Relaxed structures: Fm-3m SrS(100) on Ia-3 Y2O3(110)

9 cells of SrS(100) on 2 of Y2O3(110), with [01-3] along [1-1-1]; the film is strained by +1.4% and −4.4% in the plane and +0.7% along its normal. The learned potential PET-MAD placed the film on the substrate, for up to three pairs of terminations. DFT then relaxed up to 6 Å on each side of the interface, with the rest of the substrate held and the rest of the film rigid, and the same atoms of each slab alone.

The interface (120 O, 54 S, 54 Sr and 80 Y atoms), relaxed in r2SCAN+rVV10:
308
Lattice="9.167 0 0 3.0557 17.2855 0 0 0 48" pbc="T T F"
O 3.828 2.338 6.618
O 0.858 4.26 6.554
O 9.94 10.981 6.618
O 6.97 12.902 6.554
Y 4.315 0.217 6.743
Y 10.426 8.86 6.743
O 6.652 5.924 6.773
O 2.449 6.985 6.815
O 3.596 14.566 6.773
O 8.56 15.627 6.815
Y 1.542 2.227 6.923
Y 4.61 6.529 6.95
Y 7.653 10.87 6.923
Y 10.722 15.171 6.95
O 8.508 1.963 7.125
Y 7.928 4.171 7.097
O 5.452 10.606 7.125
Y 4.872 12.814 7.097
O 2.268 0.02 7.162
O 8.379 8.663 7.162
Y 1.724 5.346 8.264
Y 7.836 13.989 8.264
O 4.039 5.229 8.541
O 5.252 7.834 8.498
O 10.151 13.872 8.541
O 11.364 16.477 8.498
O 5.252 0.819 8.563
Y 7.452 7.266 8.574
O 2.197 9.462 8.563
Y 4.396 15.909 8.574
Y 4.409 2.998 8.653
Y 10.521 11.641 8.653
O 2.087 3.108 8.84
O 6.603 3.384 8.795
O 8.701 5.402 8.797
O 8.198 11.751 8.84
O 3.547 12.027 8.795
O 5.646 14.044 8.797
Y 7.477 1.26 8.901
Y 4.421 9.903 8.901
O 8.435 8.544 10.21
O 5.38 17.187 10.21
O 2.057 6.441 10.285
Y 4.379 6.633 10.331
O 8.169 15.084 10.285
Y 10.491 15.276 10.331
O 8.705 2.312 10.477
Y 7.652 4.332 10.549
O 5.65 10.955 10.477
Y 4.597 12.975 10.549
Y 4.58 0.002 10.563
O 6.586 6.342 10.612
Y 10.691 8.645 10.563
O 3.531 14.985 10.612
Y 1.736 2.026 10.78
O 4.054 2.213 10.781
Y 7.847 10.668 10.78
O 10.165 10.855 10.781
O 6.852 0.077 10.873
O 3.796 8.72 10.873
O 6.584 3.242 12.25
Y 7.838 7.422 12.17
O 3.529 11.884 12.25
Y 4.782 16.065 12.17
O 8.694 5.26 12.331
O 4.05 5.587 12.258
O 5.638 13.903 12.331
O 10.161 14.229 12.258
Y 7.838 1.361 12.413
Y 1.726 5.683 12.413
Y 4.782 10.004 12.413
Y 7.838 14.325 12.413
O 2.061 3.468 12.496
O 8.173 12.111 12.496
O 0.862 0.806 12.577
O 10.028 7.841 12.569
O 6.973 9.449 12.577
O 6.973 16.484 12.569
Y 4.385 3.381 12.657
Y 10.496 12.024 12.657
Y 7.441 4.462 14.041
O 6.838 6.713 14.047
O 3.917 8.638 13.965
Y 4.385 13.105 14.041
O 3.783 15.356 14.047
O 10.028 17.281 13.965
O 3.783 1.839 14.203
O 9.894 10.482 14.203
Y 1.528 2.161 14.285
Y 4.583 6.482 14.285
Y 7.639 10.803 14.285
Y 10.695 15.125 14.285
O 8.44 2.482 14.366
O 5.385 11.125 14.366
O 2.329 6.251 14.523
Y 1.726 8.502 14.528
O 8.44 14.893 14.523
Y 7.838 17.145 14.528
O 5.25 4.326 14.604
O 11.361 12.969 14.604
Y 7.838 0.94 15.913
Y 4.782 9.583 15.913
O 2.194 3.515 15.992
O 8.306 5.123 16.001
O 8.306 12.158 15.992
O 5.25 13.766 16.001
O 0.994 0.853 16.073
O 7.106 9.496 16.073
Y 4.385 2.96 16.156
Y 7.441 7.282 16.156
O 9.64 7.704 16.238
Y 10.496 11.603 16.156
Y 4.385 15.924 16.156
O 6.584 16.347 16.238
O 5.638 1.08 16.32
O 5.117 7.377 16.311
O 2.583 9.722 16.32
O 11.228 16.02 16.311
Y 1.329 5.542 16.399
Y 7.441 14.185 16.399
O 5.385 4.231 17.708
O 2.329 12.874 17.708
O 8.173 2.119 17.789
Y 1.329 2.301 17.784
O 5.117 10.761 17.789
Y 7.441 10.944 17.784
O 2.583 6.624 17.946
O 8.694 15.267 17.946
Y 4.583 0 18.027
Y 7.639 4.321 18.027
Y 1.528 8.643 18.027
Y 4.583 12.964 18.027
O 3.529 2.018 18.108
O 9.64 10.661 18.108
O 9.894 4.412 18.346
Y 4.782 6.342 18.27
O 7.106 6.524 18.265
O 6.838 13.055 18.346
Y 10.894 14.984 18.27
O 4.05 15.167 18.265
Y 10.955 11.728 19.616
O 0.956 1.28 19.73
Y 4.736 3.115 19.685
O 9.624 7.569 19.723
O 7.171 9.862 19.727
O 2.623 9.56 19.781
O 6.594 16.18 19.755
O 5.599 0.937 19.855
Y 7.785 1.379 19.874
Y 1.666 5.68 19.897
Y 4.832 9.976 19.881
Y 7.923 14.326 19.901
O 11.24 16.459 19.939
O 5.093 7.764 19.974
O 3.974 12.171 20.047
O 6.924 3.539 20.081
O 3.836 5.108 20.068
Y 7.406 7.682 20.13
O 10.095 13.78 20.058
Y 4.383 16.38 20.064
O 9.853 4.29 21.486
Y 10.574 8.773 21.544
O 10.015 11.03 21.46
O 7.263 12.929 21.492
Y 4.338 0.104 21.551
O 3.684 2.358 21.554
O 3.873 14.836 21.613
O 6.681 6.134 21.71
Y 1.383 2.14 21.782
Y 7.847 10.798 21.825
Y 10.779 15.158 21.775
Y 4.383 6.398 21.916
O 2.163 6.72 21.885
O 5.599 10.655 21.881
Y 5.032 12.918 21.902
O 8.56 15.492 21.852
O 8.278 1.873 22.012
O 2.158 0.024 22.076
O 8.339 8.612 22.133
Y 7.622 4.149 22.17
O 5.171 7.932 23.23
O 2.539 9.641 23.212
Y 1.417 5.149 23.35
Y 10.911 11.715 23.429
Y 8.129 13.815 23.406
Y 7.221 7.354 23.454
O 10.392 13.857 23.487
Y 4.487 15.893 23.462
O 11.492 16.475 23.527
O 3.645 5.016 23.585
Y 4.588 9.967 23.596
O 3.95 12.134 23.551
O 5.931 14.239 23.637
O 4.97 0.614 23.662
Y 7.105 1.003 23.682
Y 4.074 2.881 23.685
O 8.476 5.643 23.743
O 1.743 2.869 23.825
O 6.358 3.151 23.763
O 8.652 11.661 23.809
Sr 11.018 14.976 25.711
S 6.5 9.927 25.763
Sr 5.402 13.057 25.759
Sr 0.979 1.769 26.086
Sr 7.545 17.012 26.146
Sr 9.09 11.094 26.243
S 8.257 14.1 26.227
S 4.684 16.064 26.193
S 7.315 0.712 26.333
Sr 6.471 3.629 26.258
S 10.547 8.142 26.313
S 2.712 11.896 26.313
S 3.747 2.562 26.454
Sr 2.753 5.374 26.497
S 5.369 6.396 26.481
S 9.223 4.42 26.569
Sr 8.07 7.042 26.687
Sr 3.966 9.052 26.698
S 5.75 13 29.214
Sr 4.772 15.91 29.249
Sr 7.231 0.546 29.323
S 0.806 1.498 29.326
S 9.448 11.107 29.315
Sr 2.992 12.155 29.29
Sr 8.469 14.035 29.258
S 11.205 14.968 29.278
S 7.526 16.888 29.273
Sr 3.53 2.449 29.399
S 6.248 3.447 29.379
S 2.505 5.39 29.424
Sr 10.559 8.26 29.423
Sr 6.768 10.206 29.432
Sr 8.99 4.306 29.455
Sr 5.219 6.263 29.459
S 7.878 7.319 29.483
S 4.1 9.201 29.479
S 7.183 0.558 32.392
Sr 0.732 1.518 32.392
S 3.448 2.478 32.392
Sr 6.164 3.438 32.392
S 8.88 4.399 32.392
Sr 2.43 5.359 32.392
S 5.146 6.319 32.392
Sr 7.862 7.28 32.392
S 10.578 8.24 32.392
Sr 4.127 9.2 32.392
S 6.843 10.161 32.392
Sr 9.56 11.121 32.392
S 3.109 12.081 32.392
Sr 5.825 13.042 32.392
S 8.541 14.002 32.392
Sr 11.257 14.962 32.392
S 4.806 15.922 32.392
Sr 7.522 16.883 32.392
Sr 7.183 0.558 35.426
S 0.732 1.518 35.426
Sr 3.448 2.478 35.426
S 6.164 3.438 35.426
Sr 8.88 4.399 35.426
S 2.43 5.359 35.426
Sr 5.146 6.319 35.426
S 7.862 7.28 35.426
Sr 10.578 8.24 35.426
S 4.127 9.2 35.426
Sr 6.843 10.161 35.426
S 9.56 11.121 35.426
Sr 3.109 12.081 35.426
S 5.825 13.042 35.426
Sr 8.541 14.002 35.426
S 11.257 14.962 35.426
Sr 4.806 15.922 35.426
S 7.522 16.883 35.426
S 7.187 0.561 38.444
S 3.452 2.481 38.444
S 8.884 4.402 38.444
S 5.15 6.323 38.444
S 10.582 8.243 38.444
S 6.847 10.164 38.444
S 3.113 12.084 38.444
S 8.545 14.005 38.444
S 4.81 15.926 38.444
Sr 0.734 1.521 38.461
Sr 6.166 3.442 38.461
Sr 2.432 5.362 38.461
Sr 7.864 7.283 38.461
Sr 4.129 9.203 38.461
Sr 9.561 11.124 38.461
Sr 5.827 13.045 38.461
Sr 11.259 14.965 38.461
Sr 7.524 16.886 38.461
Sr 7.187 0.559 41.42
Sr 3.452 2.48 41.42
Sr 8.884 4.4 41.42
Sr 5.15 6.321 41.42
Sr 10.582 8.242 41.42
Sr 6.847 10.162 41.42
Sr 3.113 12.083 41.42
Sr 8.545 14.003 41.42
Sr 4.81 15.924 41.42
S 0.737 1.519 41.464
S 6.169 3.44 41.464
S 2.434 5.36 41.464
S 7.866 7.281 41.464
S 4.132 9.201 41.464
S 9.564 11.122 41.464
S 5.829 13.043 41.464
S 11.262 14.963 41.464
S 7.527 16.884 41.464

The strained slab of Fm-3m SrS(100) alone (54 S and 54 Sr atoms), relaxed in r2SCAN+rVV10:
108
Lattice="9.167 0 0 3.0557 17.2855 0 0 0 28.8" pbc="T T F"
S 7.172 0.533 6.843
S 3.437 2.454 6.845
S 8.87 4.374 6.844
S 5.135 6.295 6.845
S 10.565 8.215 6.842
S 6.832 10.134 6.846
S 3.098 12.057 6.843
S 8.53 13.977 6.843
S 4.794 15.898 6.844
Sr 0.721 1.493 6.891
Sr 6.153 3.415 6.89
Sr 2.419 5.334 6.891
Sr 7.851 7.256 6.891
Sr 4.115 9.176 6.892
Sr 9.548 11.096 6.892
Sr 5.814 13.017 6.889
Sr 11.246 14.938 6.889
Sr 7.511 16.859 6.893
Sr 7.168 0.533 9.849
Sr 8.866 4.374 9.849
Sr 5.132 6.295 9.85
Sr 10.565 8.215 9.849
Sr 6.829 10.137 9.85
Sr 3.094 12.058 9.848
Sr 8.527 13.974 9.849
Sr 4.792 15.899 9.848
S 0.718 1.494 9.868
Sr 3.434 2.455 9.85
S 6.15 3.415 9.867
S 2.415 5.335 9.868
S 7.847 7.256 9.868
S 4.113 9.177 9.867
S 9.544 11.1 9.868
S 5.81 13.018 9.867
S 11.243 14.939 9.867
S 7.508 16.858 9.868
S 7.169 0.533 12.886
Sr 0.718 1.493 12.886
S 3.434 2.453 12.886
Sr 6.15 3.413 12.886
S 8.867 4.374 12.886
Sr 2.416 5.334 12.886
S 5.132 6.294 12.886
Sr 7.848 7.255 12.886
S 10.564 8.215 12.886
Sr 4.113 9.175 12.886
S 6.829 10.136 12.886
Sr 9.546 11.096 12.886
S 3.095 12.056 12.886
Sr 5.811 13.017 12.886
S 8.527 13.977 12.886
Sr 11.243 14.937 12.886
S 4.792 15.898 12.886
Sr 7.508 16.858 12.886
Sr 7.169 0.533 15.92
S 0.718 1.493 15.92
Sr 3.434 2.453 15.92
S 6.15 3.413 15.92
Sr 8.867 4.374 15.92
S 2.416 5.334 15.92
Sr 5.132 6.294 15.92
S 7.848 7.255 15.92
Sr 10.564 8.215 15.92
S 4.113 9.175 15.92
Sr 6.829 10.136 15.92
S 9.546 11.096 15.92
Sr 3.095 12.056 15.92
S 5.811 13.017 15.92
Sr 8.527 13.977 15.92
S 11.243 14.937 15.92
Sr 4.792 15.898 15.92
S 7.508 16.858 15.92
S 7.173 0.536 18.938
S 3.438 2.456 18.938
S 8.87 4.377 18.938
S 5.136 6.298 18.938
S 10.568 8.218 18.938
S 6.833 10.139 18.938
S 3.099 12.059 18.938
S 8.531 13.98 18.938
S 4.796 15.901 18.938
Sr 0.72 1.496 18.955
Sr 6.152 3.417 18.955
Sr 2.418 5.337 18.955
Sr 7.85 7.258 18.955
Sr 4.115 9.178 18.955
Sr 9.547 11.099 18.955
Sr 5.813 13.02 18.955
Sr 11.245 14.94 18.955
Sr 7.51 16.861 18.955
Sr 7.173 0.534 21.914
Sr 3.438 2.455 21.914
Sr 8.87 4.375 21.914
Sr 5.136 6.296 21.914
Sr 10.568 8.216 21.914
Sr 6.833 10.137 21.914
Sr 3.099 12.058 21.914
Sr 8.531 13.978 21.914
Sr 4.796 15.899 21.914
S 0.723 1.494 21.958
S 6.155 3.415 21.958
S 2.42 5.335 21.958
S 7.852 7.256 21.958
S 4.118 9.177 21.958
S 9.55 11.097 21.958
S 5.815 13.018 21.958
S 11.248 14.938 21.958
S 7.513 16.859 21.958

The interface (120 O, 54 S, 54 Sr and 80 Y atoms), relaxed in r2SCAN+rVV10:
308
Lattice="9.167 0 0 3.0557 17.2855 0 0 0 48" pbc="T T F"
O 5.155 0.825 6.584
Y 1.737 5.123 6.631
O 5.423 8.007 6.597
O 2.099 9.467 6.584
Y 7.848 13.765 6.631
O 11.534 16.65 6.597
O 3.927 5.138 6.671
O 10.038 13.781 6.671
Y 4.38 2.929 6.832
O 8.736 5.522 6.794
Y 7.414 7.263 6.846
Y 10.492 11.571 6.832
O 5.68 14.165 6.794
Y 4.358 15.906 6.846
O 2.05 3.072 6.918
O 8.161 11.714 6.918
Y 7.308 1.183 7.005
O 6.492 3.271 6.98
Y 4.252 9.826 7.005
O 3.436 11.913 6.98
Y 4.395 6.605 8.21
O 8.41 8.548 8.21
Y 10.506 15.248 8.21
O 5.354 17.19 8.21
O 2.039 6.404 8.341
O 8.15 15.047 8.341
O 8.678 2.272 8.495
Y 7.67 4.283 8.46
Y 10.669 8.625 8.527
O 5.622 10.914 8.495
Y 4.615 12.926 8.46
Y 7.613 17.268 8.527
O 6.604 6.33 8.616
O 3.549 14.972 8.616
Y 1.686 2.013 8.813
Y 7.798 10.656 8.813
O 6.793 0.095 8.863
O 4.019 2.173 8.856
O 3.738 8.737 8.863
O 10.13 10.816 8.856
Y 7.839 7.403 10.226
Y 4.783 16.046 10.226
O 6.594 3.25 10.274
O 4.067 5.609 10.253
O 3.539 11.893 10.274
O 10.178 14.252 10.253
Y 7.82 1.367 10.437
O 8.694 5.261 10.358
Y 4.764 10.01 10.437
O 5.639 13.904 10.358
O 2.052 3.471 10.523
Y 1.728 5.679 10.457
O 8.163 12.114 10.523
Y 7.839 14.322 10.457
O 0.85 0.788 10.612
O 10.002 7.836 10.599
O 6.962 9.431 10.612
O 6.947 16.478 10.599
Y 4.398 3.395 10.678
Y 10.509 12.037 10.678
O 3.917 8.638 11.987
O 10.028 17.281 11.987
Y 7.441 4.462 12.063
O 6.838 6.713 12.068
Y 4.385 13.105 12.063
O 3.783 15.356 12.068
O 3.783 1.839 12.225
O 9.894 10.482 12.225
Y 1.528 2.161 12.306
Y 4.583 6.482 12.306
Y 7.639 10.803 12.306
Y 10.695 15.125 12.306
O 8.44 2.482 12.387
O 5.385 11.125 12.387
O 2.329 6.251 12.544
Y 1.726 8.502 12.549
O 8.44 14.893 12.544
Y 7.838 17.145 12.549
O 5.25 4.326 12.625
O 11.361 12.969 12.625
Y 7.838 0.94 13.934
Y 4.782 9.583 13.934
O 2.194 3.515 14.013
O 8.306 5.123 14.022
O 8.306 12.158 14.013
O 5.25 13.766 14.022
O 0.994 0.853 14.095
O 7.106 9.496 14.095
Y 4.385 2.96 14.177
Y 7.441 7.282 14.177
Y 10.496 11.603 14.177
Y 4.385 15.924 14.177
O 5.638 1.08 14.341
O 5.117 7.377 14.333
O 9.64 7.704 14.26
O 2.583 9.722 14.341
O 11.228 16.02 14.333
O 6.584 16.347 14.26
Y 1.329 5.542 14.421
Y 7.441 14.185 14.421
O 5.385 4.231 15.729
O 2.329 12.874 15.729
O 8.173 2.119 15.811
Y 1.329 2.301 15.805
O 5.117 10.761 15.811
Y 7.441 10.944 15.805
Y 4.583 0 16.049
Y 7.639 4.321 16.049
O 2.583 6.624 15.967
Y 1.528 8.643 16.049
Y 4.583 12.964 16.049
O 8.694 15.267 15.967
O 3.529 2.018 16.13
O 9.64 10.661 16.13
Y 4.782 6.342 16.292
O 7.106 6.524 16.286
Y 10.894 14.984 16.292
O 4.05 15.167 16.286
O 9.894 4.412 16.368
O 6.838 13.055 16.368
Y 4.782 3.101 17.676
Y 10.893 11.743 17.676
O 5.638 0.939 17.837
O 0.994 1.265 17.764
O 9.64 7.563 17.756
O 2.583 9.582 17.837
O 7.106 9.908 17.764
O 6.584 16.206 17.756
Y 7.838 1.361 17.92
Y 1.726 5.683 17.92
Y 4.782 10.004 17.92
Y 7.838 14.325 17.92
O 5.117 7.79 18.002
O 11.228 16.432 18.002
O 6.973 3.52 18.075
O 3.917 5.128 18.084
O 3.917 12.163 18.075
O 10.028 13.77 18.084
Y 7.441 7.703 18.163
Y 4.385 16.346 18.163
O 3.856 2.395 19.547
O 0.916 4.333 19.479
O 6.912 12.979 19.465
Y 4.439 0.138 19.574
Y 10.434 8.798 19.554
O 9.834 11.029 19.56
O 6.807 6.156 19.706
O 3.834 14.807 19.723
Y 10.734 15.081 19.745
Y 1.61 2.163 19.758
Y 4.562 6.519 19.786
Y 7.569 10.815 19.772
O 8.457 15.444 19.847
O 2.324 6.836 19.884
O 8.53 1.984 19.981
Y 7.912 4.213 19.963
O 5.307 10.534 20.044
Y 4.745 12.805 20.032
O 2.244 0.018 20.146
O 8.241 8.642 20.153
Y 1.786 5.28 21.444
Y 7.795 13.96 21.446
O 11.452 16.506 21.374
O 5.457 0.902 21.475
O 10.088 13.762 21.494
Y 4.569 3.066 21.601
O 4.067 5.235 21.573
O 5.158 7.833 21.584
O 1.957 9.403 21.593
O 2.238 3.091 21.744
O 6.783 3.415 21.746
Y 7.32 7.24 21.71
O 3.332 11.986 21.691
O 8.745 5.473 21.783
Y 10.286 11.544 21.757
O 8.018 11.691 21.797
Y 4.507 15.947 21.815
Y 7.691 1.282 21.92
O 5.569 13.962 21.905
Y 4.194 9.811 21.958
O 8.275 15.377 23.038
Y 10.516 15.374 22.998
O 2.62 0.038 23.285
O 5.419 11.031 23.288
O 9.026 2.377 23.45
Y 7.837 4.358 23.386
Y 4.28 6.63 23.361
O 8.119 8.449 23.361
Y 4.275 12.904 23.356
O 3.361 14.826 23.401
Y 4.946 0.178 23.48
O 6.466 6.067 23.542
O 1.976 6.259 23.471
Y 2.107 2.068 23.629
Y 10.433 8.533 23.555
Y 7.502 10.501 23.57
O 7.181 0.124 23.737
O 4.352 2.45 23.722
O 3.507 8.669 23.823
O 9.705 10.716 23.835
Sr 8.631 1.252 25.691
Sr 7.211 7.251 25.691
S 2.712 12.213 25.99
Sr 5.085 3.284 26.07
S 7.989 4.32 26.127
Sr 1.642 5.426 26.08
Sr 3.694 9.268 26.138
S 4.42 6.262 26.188
S 2.273 2.403 26.324
S 10.016 8.247 26.307
S 6.494 10.188 26.27
Sr 9.261 11.15 26.347
S 7.862 13.906 26.316
S 5.986 0.48 26.454
S 3.903 15.814 26.528
Sr 6.46 16.738 26.508
Sr 10.449 14.968 26.555
Sr 5.271 13.021 26.716
S 5.321 3.408 29.245
Sr 8.079 4.344 29.21
S 1.657 5.33 29.229
Sr 4.414 6.276 29.235
Sr 2.576 2.465 29.313
S 7.143 7.217 29.267
Sr 9.871 8.166 29.291
S 3.444 9.198 29.256
Sr 6.218 10.024 29.322
S 8.908 11.092 29.343
Sr 6.34 0.589 29.364
S 9.043 1.487 29.351
Sr 2.434 12.019 29.397
Sr 7.816 13.948 29.408
S 10.491 14.883 29.405
Sr 3.969 15.978 29.428
S 6.706 16.809 29.403
S 5.123 12.963 29.477
S 6.426 0.514 32.361
Sr 9.142 1.474 32.361
S 2.691 2.434 32.361
Sr 5.407 3.395 32.361
S 8.123 4.355 32.361
Sr 1.672 5.315 32.361
S 4.388 6.275 32.361
Sr 7.105 7.236 32.361
S 9.821 8.196 32.361
Sr 3.37 9.156 32.361
S 6.086 10.117 32.361
Sr 8.802 11.077 32.361
S 2.351 12.037 32.361
Sr 5.067 12.998 32.361
S 7.784 13.958 32.361
Sr 10.5 14.918 32.361
S 4.049 15.879 32.361
Sr 6.765 16.839 32.361
Sr 6.426 0.514 35.395
S 9.142 1.474 35.395
Sr 2.691 2.434 35.395
S 5.407 3.395 35.395
Sr 8.123 4.355 35.395
S 1.672 5.315 35.395
Sr 4.388 6.275 35.395
S 7.105 7.236 35.395
Sr 9.821 8.196 35.395
S 3.37 9.156 35.395
Sr 6.086 10.117 35.395
S 8.802 11.077 35.395
Sr 2.351 12.037 35.395
S 5.067 12.998 35.395
Sr 7.784 13.958 35.395
S 10.5 14.918 35.395
Sr 4.049 15.879 35.395
S 6.765 16.839 35.395
S 6.43 0.517 38.413
Sr 9.144 1.477 38.43
S 2.695 2.437 38.413
Sr 5.409 3.397 38.43
S 8.127 4.358 38.413
Sr 1.674 5.318 38.43
S 4.392 6.279 38.413
Sr 7.106 7.239 38.43
S 9.825 8.199 38.413
Sr 3.372 9.159 38.43
S 6.09 10.12 38.413
Sr 8.804 11.08 38.43
S 2.355 12.04 38.413
Sr 5.069 13.001 38.43
S 7.788 13.961 38.413
Sr 10.502 14.921 38.43
S 4.053 15.882 38.413
Sr 6.767 16.842 38.43
Sr 6.429 0.515 41.389
S 9.146 1.475 41.433
Sr 2.695 2.436 41.389
S 5.411 3.396 41.433
Sr 8.127 4.356 41.389
S 1.677 5.316 41.433
Sr 4.392 6.277 41.389
S 7.109 7.237 41.433
Sr 9.825 8.197 41.389
S 3.374 9.158 41.433
Sr 6.09 10.118 41.389
S 8.807 11.078 41.433
Sr 2.355 12.039 41.389
S 5.072 12.999 41.433
Sr 7.788 13.959 41.389
S 10.504 14.919 41.433
Sr 4.053 15.88 41.389
S 6.77 16.84 41.433
